Relaxed point defects in PaLa4Nb10Al20 (I4/m)

Each is one defect in a periodic cell, named by the atoms that it adds and removes. Nearby atoms may have rearranged, and its site needn't be the most stable one. Unless it was free, the lattice is the bulk crystal's, which may come from another functional.

One La vacancy (Al40La7Nb20Pa2), relaxed in r2SCAN:
69
Lattice="0 0 10.9773 7.8282 -7.8282 2.7443 0 15.6563 21.9546" pbc="T T T"
Al 4.488 -3.728 2.735
Nb 3.1 -1.549 4.129
Al 7.236 -6.065 5.486
Nb 3.1 -1.549 6.853
Al 6.868 -4.951 8.23
Al 4.48 -3.726 8.244
Al 5.651 -1.318 8.23
Al 1.679 0.607 8.224
Pa 7.791 -7.789 8.261
Nb 3.067 -1.531 9.592
Nb 1.575 3.07 9.638
Al 7.127 -5.73 10.98
Al 5.42 -0.639 10.979
Pa 0.027 0.012 10.955
Al 2.916 0.938 10.988
Al 0.229 5.274 10.972
Nb 1.545 3.094 12.346
Nb 3.066 -1.529 12.353
Nb 0.002 7.822 12.351
Al 6.875 -4.973 13.729
Al 5.658 -1.336 13.726
Al 1.778 0.593 13.726
La 4.713 1.529 13.682
Al 3.75 4.442 13.718
Al 1.334 5.647 13.719
Nb 1.545 3.094 15.096
Nb 0.001 7.822 15.085
La 6.261 -3.133 16.468
Al 5.283 -0.221 16.462
Al 2.851 0.949 16.461
Al 6.53 2.19 16.465
Al 4.099 3.349 16.462
Al 0.208 5.275 16.475
La 3.094 6.231 16.503
Nb 1.572 3.074 17.811
Nb 0.016 7.849 17.824
Nb 6.276 4.734 17.854
La 4.667 1.544 19.243
Al 7.588 2.548 19.219
Al 3.69 4.466 19.219
Al 0.905 5.501 19.216
Al 4.957 6.867 19.205
Al 2.521 8.023 19.209
La 1.599 10.965 19.238
Nb 6.276 4.74 20.58
Nb 0.014 7.852 20.608
Al 6.507 2.145 21.948
La 3.126 6.282 21.929
Al 2.206 9.205 21.948
Al 0.99 12.784 21.944
Al 4.09 3.384 21.957
Al 6.101 7.306 21.965
Nb 6.276 4.74 23.327
Nb 4.715 9.358 23.354
Al 7.59 2.552 24.69
Al 4.972 6.874 24.699
Al 2.546 8.068 24.707
La 1.606 10.993 24.659
Al 0.577 13.902 24.707
Nb 6.279 4.734 26.056
Nb 4.726 9.386 26.073
Al 6.028 7.23 27.442
Al 2.176 9.144 27.443
Al 3.355 11.569 27.441
Al 0.941 12.82 27.446
Nb 4.734 9.386 28.821
Al 0.588 13.871 30.18
Nb 4.727 9.351 31.526
Al 3.78 11.705 32.928

One Pa vacancy (Al40La8Nb20Pa), relaxed in r2SCAN:
69
Lattice="0 0 10.9773 7.8282 -7.8282 2.7443 0 15.6563 21.9546" pbc="T T T"
Al 4.49 -3.759 2.736
Nb 3.084 -1.546 4.131
Al 7.235 -6.053 5.531
Pa 0 0 5.489
Nb 3.098 -1.558 6.845
Al 6.879 -4.958 8.229
Al 4.461 -3.738 8.239
Al 5.667 -1.335 8.233
Al 1.777 0.587 8.19
Nb 3.153 -1.585 9.59
Nb 1.588 3.147 9.588
Al 7.241 -6.042 10.938
La 6.271 -3.16 11.018
Al 5.259 -0.241 10.996
Al 2.441 0.808 10.981
Al 0.242 5.254 10.98
Nb 3.145 -1.575 12.378
Nb 1.573 3.145 12.377
Al 7.02 -5.391 13.722
Al 5.655 -1.318 13.718
La 4.66 1.564 13.693
Al 3.758 4.495 13.707
Al 1.318 5.661 13.708
Al 1.776 0.59 13.759
Nb 7.815 0 15.083
Nb 1.547 3.092 15.105
La 6.28 -3.177 16.418
La 3.174 6.291 16.405
Al 5.295 -0.261 16.466
Al 2.868 0.953 16.476
Al 6.495 2.166 16.465
Al 4.087 3.375 16.472
Al 0.261 5.3 16.46
Nb 7.817 0.001 17.828
Nb 1.559 3.099 17.821
Nb 0.011 7.827 17.848
Nb 6.27 4.729 17.855
Al 7.567 2.529 19.216
Al 3.741 4.454 19.204
Al 1.333 5.662 19.211
Al 4.96 6.876 19.2
Al 2.533 8.09 19.21
La 4.654 1.537 19.271
La 1.548 11.005 19.259
Nb 6.281 4.736 20.571
Nb 0.014 7.828 20.593
Al 6.052 7.238 21.917
Al 6.51 2.167 21.968
Al 4.07 3.333 21.969
La 3.168 6.264 21.983
Al 2.174 9.146 21.958
Al 0.808 13.219 21.955
Nb 6.255 4.683 23.299
Nb 4.684 9.403 23.299
Al 7.586 2.575 24.696
Al 5.387 7.02 24.695
Al 2.569 8.069 24.68
La 1.557 10.988 24.658
Al 0.588 13.87 24.738
Nb 6.24 4.681 26.088
Nb 4.676 9.413 26.086
Al 2.161 9.164 27.444
Al 3.367 11.566 27.437
Al 0.949 12.786 27.447
Al 6.051 7.241 27.487
Nb 4.73 9.387 28.831
Al 0.593 13.881 30.145
Nb 4.744 9.374 31.545
Al 3.338 11.587 32.94

One Nb vacancy (Al40La8Nb19Pa2), relaxed in r2SCAN:
69
Lattice="0 0 10.9773 7.8282 -7.8282 2.7443 0 15.6563 21.9546" pbc="T T T"
Al 4.408 -3.729 2.721
Nb 3.022 -1.553 4.151
Al 7.234 -5.997 5.49
Nb 3.051 -1.563 6.857
Al 6.881 -4.953 8.19
Al 4.491 -3.731 8.191
Al 5.661 -1.313 8.208
Al 1.744 0.585 8.223
Nb 3.082 -1.556 9.618
Nb 1.572 3.068 9.606
Al 5.284 -0.199 10.886
Al 0.294 5.276 10.858
Al 7.224 -6.013 10.985
La 6.233 -3.068 11.039
Pa 0.012 -0.009 10.971
Al 2.862 0.955 11.017
Nb 3.059 -1.536 12.328
Nb 1.55 3.123 12.332
Al 0.11 7.805 12.331
Al 6.884 -4.984 13.675
Al 1.772 0.592 13.699
Al 3.814 4.253 13.746
La 4.838 1.17 13.816
Al 1.401 5.58 13.841
Nb 1.566 3.053 15.123
Nb 0.01 7.816 15.056
La 6.277 -3.003 16.221
Al 4.099 3.333 16.444
Al 0.225 5.289 16.403
Al 2.83 0.947 16.523
La 3.156 6.237 16.513
Al 6.505 2.203 16.582
Al 5.218 -0.208 16.705
Nb 1.547 3.115 17.837
Nb 0.024 7.832 17.827
Nb 6.252 4.757 17.864
La 4.659 1.6 19.249
Al 7.585 2.52 19.173
Al 3.734 4.479 19.244
Al 1.323 5.654 19.25
Al 4.96 6.873 19.243
Al 2.546 8.054 19.25
La 1.585 10.961 19.164
Nb 6.276 4.728 20.577
Nb 0.024 7.843 20.577
Al 2.228 9.136 21.834
Al 6.073 7.255 21.941
Al 0.946 12.785 21.941
Al 6.524 2.17 21.972
Al 4.106 3.332 22.012
La 3.182 6.234 22.053
Nb 6.28 4.744 23.316
Nb 4.702 9.36 23.332
Al 7.569 2.549 24.591
La 1.545 10.922 24.617
Al 0.59 13.861 24.694
Al 4.981 6.833 24.752
Al 2.597 8.049 24.796
Nb 6.299 4.654 26.076
Nb 4.762 9.376 26.061
Al 6.082 7.244 27.411
Al 2.174 9.132 27.394
Al 3.392 11.559 27.417
Al 0.939 12.772 27.398
Nb 4.736 9.379 28.808
Pa 7.822 7.818 30.162
Al 0.583 13.874 30.188
Nb 4.772 9.39 31.525
Al 3.375 11.551 32.902

One Al vacancy (Al39La8Nb20Pa2), relaxed in r2SCAN:
69
Lattice="0 0 10.9773 7.8282 -7.8282 2.7443 0 15.6563 21.9546" pbc="T T T"
Al 4.509 -3.719 2.886
Nb 3.091 -1.53 4.112
Al 7.24 -6.056 5.498
Nb 3.096 -1.534 6.869
Al 4.517 -3.725 8.103
Al 6.89 -4.982 8.219
Al 5.663 -1.302 8.223
Al 1.761 0.594 8.246
Nb 3.099 -1.492 9.603
Nb 1.533 3.095 9.62
Al 0.207 5.282 10.931
Al 7.234 -6.046 10.967
La 5.913 -3.242 10.981
Al 5.296 -0.222 10.968
Al 2.85 0.964 10.976
Nb 3.093 -1.485 12.345
Nb 1.549 3.111 12.343
Nb 0.014 7.825 12.345
Al 6.881 -4.958 13.741
Al 5.661 -1.311 13.742
Al 1.769 0.601 13.706
La 4.695 1.558 13.716
Al 3.743 4.447 13.727
Al 1.348 5.66 13.731
Nb 1.555 3.102 15.101
Nb 0.015 7.834 15.093
La 6.307 -3.117 16.472
Al 5.294 -0.219 16.462
Al 2.86 0.956 16.465
Al 6.567 2.196 16.466
Al 4.1 3.366 16.468
Al 0.208 5.275 16.51
La 3.115 6.265 16.482
Nb 1.544 3.087 17.824
Nb 6.288 4.728 17.85
La 4.689 1.575 19.202
Al 7.613 2.547 19.211
Al 3.703 4.466 19.212
Al 1.155 5.593 19.209
Al 4.962 6.853 19.22
Al 2.519 8.022 19.212
La 1.668 10.985 19.358
Nb 7.826 0.004 20.577
Nb 6.287 4.721 20.57
Al 6.562 2.194 21.946
Al 4.103 3.354 21.946
Al 6.054 7.226 21.949
Al 2.221 9.113 21.946
Al 0.948 12.86 21.943
La 3.121 6.226 21.952
Nb 7.819 -0.004 23.338
Nb 6.276 4.732 23.337
Nb 4.783 9.328 23.352
La 1.66 11.006 24.54
Al 7.588 2.545 24.697
Al 4.948 6.853 24.692
Pa 7.782 7.857 24.69
Al 2.541 8.07 24.708
Al 0.581 13.894 24.705
Nb 6.279 4.738 26.06
Nb 4.745 9.361 26.061
Al 6.05 7.233 27.45
Al 2.177 9.17 27.447
Al 3.383 11.571 27.443
Al 0.971 12.779 27.45
Nb 4.741 9.353 28.834
Pa 7.822 7.814 30.194
Al 0.584 13.879 30.181
Nb 4.778 9.322 31.53
